Relaxed structures from a DFT study of interstitial Na at the single Shockley stacking fault (4,2) on (0001) in SiC (P63mc)

They can include metastable forms and reference structures, such as a clean host or a free molecule. Learned potentials proposed many of the starting structures, and made any amorphous part.

A guest at one site (C144NaSi144, charge +1), relaxed in r2SCAN:
289
Lattice="9.2357 -5.3322 0 0 10.6644 0 -1.5393 -0.8887 30.214" pbc="T T T"
C 0 0 1.784
C 4.62 -2.667 1.886
C 7.674 -2.637 1.866
C 3.115 0.006 1.866
C 6.157 0 1.884
C 7.683 2.632 1.866
C 1.562 2.695 1.866
C 4.616 2.665 1.886
C 0 5.335 1.886
C 3.079 5.333 1.884
C 6.121 5.338 1.866
C 1.553 7.965 1.866
Si 1.639 -0.946 2.426
Si 0 1.893 2.426
Si 7.597 4.386 2.426
Si 6.154 -3.552 2.511
Si 4.637 -0.894 2.515
Si 7.691 -0.869 2.515
Si 3.082 1.78 2.511
Si 6.143 1.764 2.515
Si 4.599 4.439 2.515
Si 1.545 4.463 2.515
Si 0 7.106 2.511
Si 3.093 7.096 2.515
Na 0 0 3.769
C 6.125 -3.536 4.408
C 1.618 -0.934 4.443
C 4.628 -0.887 4.408
C 7.69 -0.88 4.408
C 3.11 1.796 4.408
C 6.153 1.768 4.408
C 0 1.869 4.443
C 4.608 4.445 4.408
C 7.617 4.398 4.443
C 1.546 4.452 4.408
C 0 7.073 4.408
C 3.083 7.1 4.408
Si 6.157 -1.762 5.046
Si 4.631 0.882 5.046
Si 7.684 0.881 5.046
Si 3.079 3.57 5.046
Si 1.552 6.214 5.046
Si 4.605 6.214 5.046
Si 7.6 -4.387 5.125
Si 3.124 -1.803 5.062
Si 1.636 0.945 5.125
Si 6.112 3.529 5.063
Si 0 3.607 5.062
Si 0 8.776 5.125
C 3.09 -1.783 6.944
C 6.159 -1.776 6.932
C 4.618 0.887 6.932
C 7.694 0.89 6.932
C 6.146 3.549 6.945
C 0 3.568 6.945
C 3.077 3.557 6.932
C 1.541 6.222 6.932
C 4.618 6.219 6.932
C 7.684 -4.436 6.97
C 1.552 0.896 6.97
C 0 8.873 6.97
Si 4.625 -2.67 7.58
Si 7.696 -2.649 7.588
Si 0 0.001 7.579
Si 3.093 -0.008 7.588
Si 6.157 0.001 7.574
Si 1.539 2.683 7.588
Si 4.611 2.662 7.58
Si 7.682 2.658 7.588
Si 0 5.341 7.58
Si 3.079 5.333 7.574
Si 6.143 5.325 7.588
Si 1.553 7.99 7.588
C 4.622 -2.668 9.465
C 7.697 -2.661 9.468
C 0 0.001 9.461
C 3.082 -0.002 9.468
C 6.157 0.001 9.461
C 1.538 2.671 9.468
C 4.613 2.664 9.465
C 7.692 2.665 9.468
C 0 5.338 9.465
C 3.079 5.333 9.461
C 6.154 5.33 9.468
C 1.544 7.997 9.468
Si 7.695 -4.442 10.093
Si 3.083 -1.779 10.097
Si 6.157 -1.775 10.096
Si 1.541 0.89 10.093
Si 4.619 0.888 10.096
Si 7.695 0.889 10.096
Si 0 3.56 10.097
Si 3.078 3.557 10.096
Si 6.153 3.553 10.097
Si 1.541 6.221 10.096
Si 4.617 6.221 10.096
Si 0 8.886 10.093
C 7.696 -4.443 11.972
C 3.08 -1.778 11.976
C 6.157 -1.776 11.975
C 1.539 0.889 11.972
C 4.619 0.889 11.975
C 7.696 0.889 11.975
C 0 3.557 11.976
C 3.079 3.556 11.975
C 6.156 3.555 11.976
C 1.54 6.221 11.975
C 4.617 6.221 11.975
C 0 8.887 11.972
Si 6.157 -3.554 12.603
Si 1.54 -0.888 12.603
Si 4.618 -0.888 12.605
Si 7.696 -0.888 12.605
Si 0 1.778 12.603
Si 3.079 1.778 12.603
Si 6.157 1.777 12.605
Si 1.54 4.444 12.605
Si 4.617 4.444 12.605
Si 7.696 4.444 12.603
Si 0 7.11 12.603
Si 3.079 7.11 12.605
C 6.157 -3.555 14.485
C 1.539 -0.888 14.485
C 4.618 -0.888 14.486
C 7.696 -0.888 14.486
C 0 1.778 14.485
C 3.078 1.778 14.485
C 6.157 1.778 14.486
C 1.539 4.444 14.486
C 4.618 4.444 14.486
C 7.696 4.444 14.485
C 0 7.11 14.485
C 3.079 7.11 14.486
Si 4.618 -2.666 15.113
Si 7.696 -2.666 15.112
Si 0 0 15.112
Si 3.078 0 15.112
Si 6.157 0 15.113
Si 1.539 2.666 15.112
Si 4.618 2.666 15.113
Si 7.696 2.667 15.112
Si 0 5.333 15.113
Si 3.079 5.333 15.113
Si 6.157 5.333 15.112
Si 1.539 7.999 15.112
C 4.618 -2.666 16.995
C 7.697 -2.666 16.995
C 0 0 16.995
C 3.078 0 16.995
C 6.157 0 16.996
C 1.539 2.666 16.995
C 4.618 2.666 16.995
C 7.697 2.667 16.995
C 0 5.333 16.995
C 3.079 5.333 16.996
C 6.157 5.332 16.995
C 1.539 7.999 16.995
Si 7.697 -4.443 17.625
Si 3.079 -1.777 17.625
Si 6.157 -1.777 17.625
Si 1.539 0.889 17.625
Si 4.618 0.889 17.625
Si 7.696 0.889 17.625
Si 0 3.555 17.625
Si 3.078 3.555 17.625
Si 6.157 3.555 17.625
Si 1.539 6.221 17.625
Si 4.618 6.221 17.625
Si 0 8.887 17.625
C 7.696 -4.443 19.516
C 3.079 -1.777 19.516
C 6.157 -1.777 19.516
C 1.539 0.889 19.516
C 4.618 0.889 19.516
C 7.696 0.889 19.516
C 0 3.555 19.516
C 3.079 3.555 19.516
C 6.157 3.555 19.516
C 1.539 6.221 19.516
C 4.618 6.221 19.516
C 0 8.887 19.516
Si 4.618 -2.666 20.137
Si 7.696 -2.666 20.137
Si 0 0 20.137
Si 3.079 0 20.137
Si 6.157 0 20.137
Si 1.539 2.666 20.137
Si 4.618 2.666 20.137
Si 7.696 2.666 20.137
Si 0 5.332 20.137
Si 3.079 5.332 20.137
Si 6.157 5.332 20.137
Si 1.539 7.999 20.137
C 4.618 -2.666 22.023
C 7.696 -2.666 22.023
C 0 0 22.024
C 3.079 0 22.023
C 6.157 0 22.023
C 1.539 2.666 22.023
C 4.618 2.666 22.023
C 7.696 2.666 22.024
C 0 5.332 22.023
C 3.079 5.332 22.023
C 6.157 5.332 22.024
C 1.54 7.998 22.023
Si 6.157 -3.555 22.649
Si 1.539 -0.889 22.65
Si 4.618 -0.889 22.65
Si 7.696 -0.888 22.649
Si 0 1.778 22.649
Si 3.078 1.777 22.649
Si 6.157 1.778 22.649
Si 1.539 4.444 22.65
Si 4.618 4.443 22.649
Si 7.696 4.444 22.65
Si 0 7.11 22.649
Si 3.079 7.109 22.649
C 6.158 -3.554 24.544
C 1.539 -0.889 24.544
C 4.618 -0.889 24.544
C 7.696 -0.887 24.544
C 0 1.778 24.544
C 3.077 1.777 24.544
C 6.157 1.778 24.544
C 1.539 4.444 24.544
C 4.618 4.443 24.544
C 7.696 4.444 24.545
C 0.001 7.11 24.544
C 3.08 7.109 24.544
Si 4.619 -2.666 25.161
Si 7.696 -2.664 25.16
Si 0 0 25.161
Si 3.078 -0.001 25.161
Si 6.157 0.001 25.161
Si 1.539 2.666 25.161
Si 4.616 2.665 25.16
Si 7.696 2.666 25.161
Si 0 5.333 25.161
Si 3.079 5.332 25.161
Si 6.157 5.332 25.161
Si 1.541 7.997 25.16
C 4.62 -2.666 27.053
C 7.696 -2.661 27.051
C 0 0 27.053
C 3.078 -0.002 27.053
C 6.156 0.002 27.053
C 1.537 2.666 27.053
C 4.614 2.664 27.051
C 7.696 2.666 27.053
C 0.001 5.334 27.053
C 3.079 5.331 27.053
C 6.157 5.333 27.053
C 1.543 7.996 27.051
Si 7.696 -4.437 27.665
Si 3.081 -1.779 27.671
Si 6.157 -1.774 27.671
Si 1.54 0.889 27.67
Si 4.615 0.887 27.671
Si 7.696 0.888 27.67
Si 0 3.558 27.671
Si 3.076 3.553 27.671
Si 6.152 3.552 27.665
Si 1.542 6.22 27.671
Si 4.617 6.222 27.67
Si 0.005 8.884 27.665
C 7.696 -4.433 29.557
C 3.083 -1.78 29.565
C 6.157 -1.772 29.565
C 1.542 0.891 29.564
C 4.613 0.886 29.565
C 7.696 0.886 29.564
C 6.148 3.55 29.557
C 0 3.56 29.565
C 3.074 3.552 29.565
C 1.544 6.218 29.565
C 4.615 6.223 29.564
C 0.009 8.882 29.557
Si 7.696 4.444 30.139
Si 3.078 -3.554 30.196
Si 6.149 -3.546 30.177
Si 1.551 -0.886 30.177
Si 4.618 -0.888 30.195
Si 0.008 1.786 30.177
Si 3.079 1.778 30.196
Si 6.154 1.767 30.177
Si -1.539 4.443 30.196
Si 1.539 4.444 30.195
Si 4.607 4.446 30.177
Si 0.004 7.099 30.177

A guest at one site (C144NaSi144, charge +1), relaxed in r2SCAN:
289
Lattice="9.2357 -5.3322 0 0 10.6644 0 -1.5393 -0.8887 30.214" pbc="T T T"
Si 7.695 -2.668 0.002
Si 3.077 -0.002 0.002
Si 6.155 -0.002 0.002
Si 9.234 -0.002 0.002
Si 1.538 2.664 0.002
Si 4.616 2.664 0.002
Si 7.695 2.664 0.002
Si 3.077 5.33 0.002
Si 6.155 5.33 0.002
Si 9.234 5.33 0.002
Si 1.538 7.996 0.002
Si 4.616 7.996 0.002
C 4.616 -2.668 1.892
C 7.695 -2.668 1.892
C -0.002 -0.002 1.893
C 3.077 -0.002 1.893
C 6.155 -0.002 1.892
C 1.538 2.664 1.893
C 4.616 2.664 1.892
C 7.695 2.664 1.892
C -0.002 5.33 1.892
C 3.077 5.33 1.892
C 6.155 5.33 1.892
C 1.538 7.996 1.892
Si 6.155 -3.557 2.513
Si 1.538 -0.891 2.514
Si 4.616 -0.891 2.514
Si 7.695 -0.891 2.513
Si -0.002 1.775 2.514
Si 3.077 1.775 2.514
Si 6.155 1.775 2.514
Si 1.538 4.441 2.514
Si 4.616 4.441 2.514
Si 7.695 4.441 2.513
Si -0.002 7.108 2.513
Si 3.077 7.108 2.513
C 6.156 -3.557 4.4
C 1.538 -0.891 4.401
C 4.616 -0.891 4.401
C 7.695 -0.891 4.401
C -0.002 1.775 4.401
C 3.077 1.775 4.401
C 6.156 1.775 4.401
C 1.538 4.442 4.401
C 4.616 4.442 4.401
C 7.695 4.441 4.401
C -0.002 7.108 4.4
C 3.077 7.108 4.401
Si 7.694 -4.446 5.021
Si 3.077 -1.779 5.022
Si 6.156 -1.78 5.021
Si 1.538 0.887 5.022
Si 4.616 0.887 5.022
Si 7.695 0.887 5.021
Si -0.002 3.553 5.022
Si 3.077 3.553 5.022
Si 6.156 3.553 5.022
Si 1.538 6.219 5.021
Si 4.616 6.219 5.021
Si -0.002 8.885 5.021
C 7.694 -4.446 6.91
C 3.077 -1.779 6.911
C 6.156 -1.78 6.91
C 1.537 0.886 6.912
C 4.617 0.886 6.912
C 7.696 0.887 6.91
C -0.002 3.553 6.911
C 3.077 3.553 6.912
C 6.156 3.553 6.911
C 1.538 6.22 6.91
C 4.617 6.22 6.91
C -0.002 8.884 6.91
Si 4.617 -2.667 7.535
Si 7.695 -2.669 7.535
Si -0.003 -0.003 7.533
Si 3.077 -0.002 7.534
Si 6.157 -0.003 7.533
Si 1.537 2.664 7.534
Si 4.617 2.664 7.534
Si 7.694 2.663 7.535
Si -0.001 5.33 7.535
Si 3.077 5.332 7.533
Si 6.155 5.33 7.535
Si 1.537 7.997 7.535
C 4.617 -2.666 9.432
C 7.696 -2.67 9.432
C -0.006 -0.004 9.429
C 3.077 -0.002 9.431
C 6.16 -0.004 9.429
C 1.538 2.664 9.431
C 4.617 2.664 9.431
C 7.693 2.662 9.432
C 0.001 5.33 9.432
C 3.077 5.335 9.429
C 6.153 5.33 9.432
C 1.537 7.999 9.432
Si 7.692 -4.448 10.047
Si 3.077 -1.779 10.048
Si 6.159 -1.781 10.047
Si 1.533 0.884 10.04
Si 4.621 0.884 10.04
Si 7.698 0.884 10.047
Si -0.001 3.553 10.048
Si 3.077 3.559 10.04
Si 6.156 3.553 10.048
Si 1.538 6.223 10.047
Si 4.616 6.223 10.047
Si -0.005 8.884 10.047
C 7.689 -4.45 11.941
C 3.077 -1.779 11.944
C 6.162 -1.783 11.941
C 1.529 0.882 11.931
C 4.625 0.882 11.931
C 7.701 0.883 11.941
C -0.001 3.553 11.944
C 3.077 3.563 11.931
C 6.155 3.553 11.944
C 1.538 6.226 11.941
C 4.616 6.226 11.941
C -0.008 8.882 11.941
Si 1.529 -0.898 12.549
Si 4.626 -0.898 12.549
Si -0.012 1.771 12.549
Si 3.077 1.775 12.511
Si 6.166 1.771 12.549
Si 1.536 4.453 12.549
Si 4.618 4.453 12.549
Si 6.156 -3.557 12.567
Si 7.696 -0.891 12.568
Si 7.694 4.441 12.568
Si -0.001 7.108 12.567
Si 3.077 7.109 12.568
C 1.515 -0.918 14.447
C 4.639 -0.918 14.447
C -0.037 1.769 14.447
C 3.077 1.775 14.367
C 6.191 1.769 14.447
C 1.525 4.475 14.447
C 4.629 4.475 14.447
C 6.156 -3.557 14.465
C 7.693 -0.89 14.468
C 7.697 4.443 14.468
C -0.001 7.108 14.465
C 3.077 7.106 14.468
Si 3.077 -0.117 15.011
Si 1.438 2.722 15.011
Si 4.716 2.722 15.011
Si 4.622 -2.687 15.098
Si 7.676 -2.663 15.098
Si -0.006 -0.004 15.095
Si 6.16 -0.004 15.095
Si 7.714 2.669 15.098
Si -0.015 5.345 15.098
Si 3.077 5.335 15.095
Si 6.169 5.345 15.098
Si 1.532 7.977 15.098
Na 3.077 1.775 16.355
C 4.623 -2.676 16.991
C 7.684 -2.67 16.991
C 3.077 -0.094 17.026
C -0.033 -0.02 16.993
C 6.187 -0.02 16.993
C 1.458 2.71 17.026
C 4.696 2.71 17.026
C 7.705 2.662 16.991
C -0.005 5.34 16.991
C 6.159 5.34 16.991
C 3.077 5.367 16.993
C 1.531 7.988 16.991
Si 7.682 -4.439 17.635
Si 3.077 -1.832 17.649
Si 6.157 -1.794 17.635
Si 7.708 0.893 17.635
Si -0.047 3.579 17.649
Si 6.201 3.579 17.649
Si 1.526 6.227 17.635
Si 4.629 6.227 17.635
Si -0.003 8.87 17.635
Si 1.441 0.831 17.714
Si 4.713 0.831 17.714
Si 3.077 3.665 17.714
C 7.695 -4.444 19.528
C 3.077 -1.792 19.536
C 6.154 -1.781 19.528
C 7.695 0.888 19.528
C -0.013 3.559 19.536
C 6.167 3.559 19.536
C 1.536 6.218 19.528
C 4.618 6.218 19.528
C 0 8.884 19.528
C 1.526 0.88 19.564
C 4.628 0.88 19.564
C 3.077 3.566 19.564
Si 4.619 -2.671 20.166
Si 7.691 -2.668 20.166
Si -0.017 -0.011 20.179
Si 3.077 -0.016 20.171
Si 6.171 -0.011 20.179
Si 1.526 2.671 20.171
Si 4.628 2.671 20.171
Si 7.699 2.664 20.166
Si -0.003 5.334 20.166
Si 3.077 5.348 20.179
Si 6.157 5.334 20.166
Si 1.535 7.993 20.166
C 4.618 -2.669 22.045
C 7.694 -2.669 22.045
C 3.077 -0.005 22.045
C 1.535 2.665 22.045
C 4.618 2.665 22.045
C 7.696 2.663 22.045
C -0.001 5.332 22.045
C 6.155 5.332 22.045
C 1.536 7.996 22.045
C -0.007 -0.005 22.051
C 6.161 -0.005 22.051
C 3.077 5.336 22.051
Si 6.155 -3.557 22.683
Si 1.536 -0.893 22.683
Si 4.618 -0.893 22.683
Si 7.698 -0.893 22.685
Si -0.004 1.775 22.683
Si 3.077 1.775 22.679
Si 6.158 1.775 22.683
Si 1.537 4.444 22.683
Si 4.617 4.444 22.683
Si 7.691 4.439 22.685
Si -0.002 7.108 22.683
Si 3.077 7.112 22.685
C 6.155 -3.557 24.568
C 1.537 -0.891 24.567
C 4.617 -0.891 24.567
C 7.696 -0.892 24.569
C -0.002 1.775 24.567
C 3.077 1.775 24.565
C 6.156 1.775 24.567
C 1.538 4.442 24.567
C 4.616 4.442 24.567
C 7.693 4.44 24.569
C -0.002 7.108 24.568
C 3.077 7.109 24.569
Si 4.616 -2.668 25.196
Si 7.695 -2.669 25.196
Si -0.002 -0.003 25.195
Si 3.077 -0.002 25.194
Si 6.156 -0.003 25.195
Si 1.538 2.664 25.194
Si 4.616 2.664 25.194
Si 7.695 2.663 25.196
Si -0.001 5.33 25.196
Si 3.077 5.331 25.195
Si 6.155 5.33 25.196
Si 1.537 7.997 25.196
C 4.616 -2.668 27.077
C 7.695 -2.668 27.077
C -0.002 -0.002 27.076
C 3.077 -0.002 27.075
C 6.156 -0.002 27.076
C 1.538 2.664 27.075
C 4.616 2.664 27.075
C 7.695 2.664 27.077
C -0.001 5.33 27.077
C 3.077 5.33 27.076
C 6.155 5.33 27.077
C 1.537 7.996 27.077
Si 7.695 -4.446 27.704
Si 3.077 -1.779 27.703
Si 6.156 -1.779 27.704
Si 1.538 0.887 27.703
Si 4.616 0.887 27.703
Si 7.695 0.886 27.704
Si -0.001 3.553 27.703
Si 3.077 3.553 27.703
Si 6.155 3.553 27.703
Si 1.538 6.219 27.704
Si 4.616 6.219 27.704
Si -0.002 8.885 27.704
C 7.695 -4.446 29.586
C 3.077 -1.779 29.586
C 6.155 -1.779 29.586
C 1.538 0.887 29.586
C 4.616 0.887 29.586
C 7.695 0.886 29.586
C -0.002 3.553 29.586
C 3.077 3.553 29.586
C 6.155 3.553 29.586
C 1.538 6.219 29.586
C 4.616 6.219 29.586
C -0.002 8.885 29.586

A guest at one site (C144NaSi144, charge +1), relaxed in r2SCAN:
289
Lattice="9.2357 -5.3322 0 0 10.6644 0 -1.5393 -0.8887 30.214" pbc="T T T"
Si 7.698 -2.663 0
Si 6.19 -0.003 0
Si 9.228 0.03 0
Si 7.681 2.644 0
Si 4.623 2.669 0
Si 6.13 5.33 0
Si 3.093 5.362 0
Si 1.542 7.998 0
Si 4.64 7.977 0
Na 1.542 0.891 0.926
C 4.625 -2.669 1.894
C 7.681 -2.653 1.897
C -0.052 -0.03 1.91
C 3.136 -0.03 1.91
C 6.167 0.001 1.894
C 1.542 2.731 1.91
C 4.64 2.679 1.897
C 7.695 2.663 1.894
C 0.001 5.34 1.894
C 3.084 5.34 1.894
C 6.154 5.333 1.894
C 1.542 7.979 1.897
Si 6.154 -3.558 2.531
Si 4.65 -0.904 2.546
Si 7.701 -0.879 2.531
Si 6.166 1.775 2.531
Si 7.67 4.429 2.546
Si 1.542 4.479 2.546
Si 4.62 4.453 2.531
Si -0.004 7.109 2.531
Si 3.089 7.109 2.531
Si 1.542 -0.953 2.576
Si -0.054 1.813 2.576
Si 3.139 1.813 2.576
C 6.16 -3.555 4.415
C 1.542 -0.893 4.434
C 4.629 -0.892 4.425
C 7.701 -0.886 4.415
C -0.002 1.782 4.434
C 3.087 1.782 4.434
C 6.16 1.777 4.415
C 4.619 4.446 4.415
C 7.691 4.441 4.425
C 1.542 4.455 4.425
C 0.001 7.113 4.415
C 3.083 7.113 4.415
Si 7.691 -4.447 5.058
Si 3.09 -1.781 5.058
Si 6.166 -1.779 5.055
Si 1.542 0.891 5.054
Si 4.63 0.886 5.058
Si 7.699 0.891 5.051
Si 0.003 3.567 5.058
Si 3.082 3.567 5.058
Si 6.154 3.553 5.055
Si 1.542 6.23 5.055
Si 4.621 6.223 5.051
Si -0.006 8.884 5.058
C 7.698 -4.443 6.935
C 3.083 -1.776 6.935
C 6.163 -1.777 6.934
C 1.542 0.891 6.931
C 4.623 0.889 6.935
C 7.699 0.891 6.931
C 0.003 3.559 6.935
C 3.081 3.559 6.935
C 6.157 3.555 6.934
C 1.542 6.226 6.934
C 4.621 6.223 6.931
C 0.001 8.888 6.935
Si 4.623 -2.665 7.57
Si 7.7 -2.665 7.571
Si 0.002 0.001 7.57
Si 3.083 0.001 7.57
Si 6.162 0 7.57
Si 1.542 2.669 7.57
Si 4.62 2.668 7.571
Si 7.697 2.667 7.57
Si 0.003 5.336 7.57
Si 3.081 5.336 7.57
Si 6.158 5.333 7.57
Si 1.542 8.001 7.571
C 4.621 -2.665 9.456
C 7.7 -2.665 9.457
C 0.003 0.002 9.456
C 3.081 0.002 9.456
C 6.161 0.001 9.456
C 1.542 2.668 9.456
C 4.62 2.668 9.457
C 7.699 2.668 9.456
C 0.003 5.335 9.456
C 3.081 5.335 9.456
C 6.16 5.334 9.456
C 1.542 8.001 9.457
Si 7.699 -4.442 10.084
Si 3.082 -1.776 10.084
Si 6.161 -1.776 10.085
Si 1.542 0.891 10.084
Si 4.621 0.89 10.084
Si 7.699 0.89 10.085
Si 0.003 3.557 10.084
Si 3.081 3.557 10.084
Si 6.16 3.556 10.085
Si 1.542 6.223 10.085
Si 4.621 6.223 10.085
Si 0.003 8.889 10.084
C 7.699 -4.442 11.967
C 3.082 -1.776 11.967
C 6.16 -1.776 11.967
C 1.542 0.89 11.966
C 4.621 0.89 11.967
C 7.699 0.89 11.967
C 0.003 3.557 11.967
C 3.081 3.557 11.967
C 6.16 3.556 11.967
C 1.542 6.223 11.967
C 4.621 6.223 11.967
C 0.003 8.889 11.967
Si 6.16 -3.553 12.595
Si 1.542 -0.887 12.595
Si 4.621 -0.887 12.595
Si 7.699 -0.887 12.595
Si 0.003 1.779 12.595
Si 3.081 1.779 12.595
Si 6.16 1.779 12.595
Si 1.542 4.445 12.595
Si 4.621 4.445 12.595
Si 7.699 4.445 12.595
Si 0.003 7.111 12.595
Si 3.081 7.111 12.595
C 6.16 -3.553 14.48
C 1.542 -0.887 14.48
C 4.621 -0.887 14.48
C 7.699 -0.887 14.48
C 0.003 1.779 14.48
C 3.081 1.779 14.479
C 6.16 1.779 14.48
C 1.542 4.445 14.48
C 4.621 4.445 14.48
C 7.699 4.445 14.48
C 0.003 7.111 14.48
C 3.081 7.111 14.48
Si 4.621 -2.664 15.105
Si 7.699 -2.664 15.105
Si 0.003 0.002 15.105
Si 3.081 0.002 15.105
Si 6.16 0.002 15.105
Si 1.542 2.668 15.105
Si 4.621 2.668 15.105
Si 7.699 2.668 15.105
Si 0.003 5.334 15.105
Si 3.081 5.334 15.105
Si 6.16 5.334 15.105
Si 1.542 8 15.105
C 4.621 -2.664 16.991
C 7.699 -2.664 16.991
C 0.003 0.002 16.991
C 3.081 0.002 16.991
C 6.16 0.002 16.991
C 1.542 2.668 16.991
C 4.621 2.668 16.991
C 7.699 2.668 16.991
C 0.003 5.334 16.991
C 3.081 5.334 16.991
C 6.16 5.334 16.991
C 1.542 8 16.991
Si 7.699 -4.442 17.62
Si 3.082 -1.776 17.619
Si 6.16 -1.776 17.62
Si 1.542 0.891 17.619
Si 4.621 0.891 17.619
Si 7.699 0.891 17.62
Si 0.003 3.557 17.619
Si 3.081 3.557 17.619
Si 6.16 3.557 17.619
Si 1.542 6.223 17.62
Si 4.621 6.223 17.62
Si 0.003 8.889 17.62
C 7.699 -4.442 19.514
C 3.082 -1.776 19.513
C 6.16 -1.776 19.514
C 1.542 0.891 19.514
C 4.621 0.89 19.514
C 7.699 0.891 19.514
C 0.003 3.557 19.513
C 3.081 3.557 19.514
C 6.16 3.557 19.513
C 1.542 6.223 19.514
C 4.621 6.223 19.514
C 0.003 8.889 19.514
Si 4.621 -2.664 20.133
Si 7.7 -2.664 20.132
Si 0.003 0.002 20.133
Si 3.082 0.002 20.132
Si 6.16 0.002 20.133
Si 1.542 2.668 20.132
Si 4.621 2.668 20.133
Si 7.699 2.668 20.132
Si 0.003 5.334 20.133
Si 3.081 5.334 20.133
Si 6.16 5.334 20.132
Si 1.542 8 20.132
C 4.621 -2.665 22.023
C 7.7 -2.664 22.023
C 0.003 0.002 22.023
C 3.082 0.001 22.023
C 6.16 0.002 22.023
C 1.542 2.668 22.023
C 4.62 2.668 22.023
C 7.699 2.668 22.023
C 0.003 5.335 22.023
C 3.081 5.334 22.023
C 6.16 5.333 22.023
C 1.543 8 22.023
Si 6.161 -3.554 22.646
Si 1.542 -0.887 22.648
Si 4.621 -0.887 22.648
Si 7.699 -0.886 22.648
Si 0.003 1.779 22.648
Si 3.08 1.778 22.646
Si 6.16 1.779 22.648
Si 1.542 4.446 22.648
Si 4.62 4.445 22.648
Si 7.699 4.445 22.648
Si 0.003 7.113 22.646
Si 3.082 7.111 22.648
C 6.164 -3.555 24.543
C 1.542 -0.887 24.546
C 4.622 -0.888 24.546
C 7.7 -0.885 24.546
C 0.003 1.779 24.546
C 3.078 1.777 24.543
C 6.159 1.779 24.546
C 1.542 4.447 24.546
C 4.62 4.444 24.546
C 7.7 4.446 24.546
C 0.003 7.116 24.543
C 3.083 7.111 24.546
Si 4.627 -2.668 25.157
Si 7.7 -2.664 25.16
Si 0.003 0.002 25.163
Si 3.082 0.001 25.16
Si 6.16 0.002 25.164
Si 1.541 2.668 25.16
Si 4.615 2.665 25.157
Si 7.699 2.668 25.16
Si 0.003 5.341 25.157
Si 3.082 5.334 25.164
Si 6.16 5.333 25.16
Si 1.543 8.001 25.16
C 4.636 -2.673 27.048
C 4.606 2.66 27.048
C 0.003 5.351 27.048
C 7.703 -2.661 27.057
C 0.003 0.002 27.06
C 3.082 -0.003 27.057
C 6.16 0.002 27.061
C 1.539 2.671 27.057
C 7.695 2.67 27.057
C 3.082 5.334 27.061
C 6.159 5.33 27.057
C 1.547 8.002 27.057
Si 3.102 -1.787 27.648
Si 6.139 3.545 27.648
Si 0.003 3.581 27.648
Si 7.698 -4.441 27.675
Si 6.166 -1.775 27.68
Si 1.544 0.891 27.675
Si 4.618 0.885 27.68
Si 7.696 0.895 27.68
Si 3.076 3.557 27.68
Si 1.546 6.228 27.68
Si 4.623 6.218 27.68
Si 0.003 8.887 27.675
C 3.159 -1.82 29.538
C 6.082 3.512 29.538
C 0.003 3.647 29.538
C 7.697 -4.44 29.576
C 6.176 -1.776 29.577
C 1.545 0.892 29.576
C 4.612 0.877 29.577
C 7.692 0.905 29.577
C 3.066 3.556 29.577
C 1.55 6.237 29.577
C 4.63 6.209 29.577
C 0.003 8.886 29.576
Si 1.686 -0.97 30.132
Si 0.003 1.945 30.132
Si 7.556 4.362 30.132
